Relaxed crystal structures

La2ThO3Te2 (P4/nmm), relaxed in r2SCAN:
{"group": "P4/nmm", "origin": 2, "cell": {"a": 4.123, "c": 21.099}, "sites": [["La", "2c", 0.25, 0.25, 0.0569], ["La", "2c", 0.25, 0.25, 0.2555], ["Th", "2c", 0.25, 0.25, 0.6266], ["Te", "2c", 0.25, 0.25, 0.8439], ["Te", "2c", 0.25, 0.25, 0.4454], ["O", "2a", 0.75, 0.25, 0], ["O", "4f", 0.75, 0.25, 0.3119]]}

La6Th2O8Te5 (I4/mmm), relaxed in r2SCAN:
{"group": "I4/mmm", "cell": {"a": 4.128, "c": 55.167}, "sites": [["La", "4e", 0, 0, 0.462], ["La", "4e", 0, 0, 0.0814], ["La", "4e", 0, 0, 0.1574], ["Th", "4e", 0, 0, 0.2976], ["Te", "2a", 0, 0, 0], ["Te", "4e", 0, 0, 0.3807], ["Te", "4e", 0, 0, 0.2297], ["O", "8g", 0, 0.5, 0.0597], ["O", "8g", 0, 0.5, 0.1789]]}

La2UO3Te2 (P4/nmm), relaxed in r2SCAN:
{"group": "P4/nmm", "origin": 2, "cell": {"a": 4.096, "c": 20.675}, "sites": [["La", "2c", 0.25, 0.25, 0.0586], ["La", "2c", 0.25, 0.25, 0.2616], ["U", "2c", 0.25, 0.25, 0.6206], ["Te", "2c", 0.25, 0.25, 0.8399], ["Te", "2c", 0.25, 0.25, 0.4516], ["O", "2a", 0.75, 0.25, 0], ["O", "4f", 0.75, 0.25, 0.3195]]}

La4ThO5Te3 (P4/nmm), relaxed in r2SCAN:
{"group": "P4/nmm", "origin": 2, "cell": {"a": 4.128, "c": 34.184}, "sites": [["La", "2c", 0.25, 0.25, 0.035], ["La", "2c", 0.25, 0.25, 0.1576], ["La", "2c", 0.25, 0.25, 0.7724], ["La", "2c", 0.25, 0.25, 0.6498], ["Th", "2c", 0.25, 0.25, 0.4228], ["Te", "2c", 0.25, 0.25, 0.9037], ["Te", "2c", 0.25, 0.25, 0.2888], ["Te", "2c", 0.25, 0.25, 0.533], ["O", "2a", 0.75, 0.25, 0], ["O", "4f", 0.75, 0.25, 0.1926], ["O", "4f", 0.75, 0.25, 0.3849]]}

La2PaO3Te2 (P4/nmm), relaxed in r2SCAN:
{"group": "P4/nmm", "origin": 2, "cell": {"a": 4.106, "c": 20.749}, "sites": [["La", "2c", 0.25, 0.25, 0.0582], ["La", "2c", 0.25, 0.25, 0.2604], ["Pa", "2c", 0.25, 0.25, 0.6208], ["Te", "2c", 0.25, 0.25, 0.8408], ["Te", "2c", 0.25, 0.25, 0.4502], ["O", "2a", 0.75, 0.25, 0], ["O", "4f", 0.75, 0.25, 0.3179]]}

LaAuO (P4/nmm), relaxed in r2SCAN:
{"group": "P4/nmm", "origin": 2, "cell": {"a": 4.05, "c": 7.562}, "sites": [["La", "2c", 0.25, 0.25, 0.1633], ["Au", "2c", 0.25, 0.25, 0.587], ["O", "2a", 0.75, 0.25, 0]]}

NaLa3O5 (R-3m), relaxed in r2SCAN:
{"group": "R-3m", "cell": {"a": 3.932, "c": 64.607}, "sites": [["La", "6c", 0, 0, 0.3574], ["La", "6c", 0, 0, 0.2625], ["La", "6c", 0, 0, 0.4523], ["Na", "6c", 0, 0, 0.179], ["O", "6c", 0, 0, 0.3195], ["O", "6c", 0, 0, 0.0474], ["O", "6c", 0, 0, 0.4144], ["O", "6c", 0, 0, 0.2245], ["O", "6c", 0, 0, 0.1424]]}

TlLa3O5 (R-3m), relaxed in r2SCAN:
{"group": "R-3m", "cell": {"a": 3.906, "c": 73.631}, "sites": [["La", "6c", 0, 0, 0.3546], ["La", "6c", 0, 0, 0.2707], ["La", "6c", 0, 0, 0.4386], ["Tl", "6c", 0, 0, 0.1888], ["O", "6c", 0, 0, 0.3212], ["O", "6c", 0, 0, 0.042], ["O", "6c", 0, 0, 0.4052], ["O", "6c", 0, 0, 0.2373], ["O", "6c", 0, 0, 0.1253]]}

La6ThUO8Te5 (I4mm), relaxed in r2SCAN:
{"group": "I4mm", "cell": {"a": 4.119, "c": 54.737}, "sites": [["La", "2a", 0, 0, 0.5382], ["La", "2a", 0, 0, 0.4616], ["La", "2a", 0, 0, 0.0821], ["La", "2a", 0, 0, 0.9177], ["La", "2a", 0, 0, 0.1587], ["La", "2a", 0, 0, 0.8411], ["Th", "2a", 0, 0, 0.7043], ["U", "2a", 0, 0, 0.297], ["Te", "2a", 0, 0, -0.0002], ["Te", "2a", 0, 0, 0.6203], ["Te", "2a", 0, 0, 0.3794], ["Te", "2a", 0, 0, 0.2317], ["Te", "2a", 0, 0, 0.7698], ["O", "4b", 0, 0.5, 0.0601], ["O", "4b", 0, 0.5, 0.9396], ["O", "4b", 0, 0.5, 0.1804], ["O", "4b", 0, 0.5, 0.8195]]}
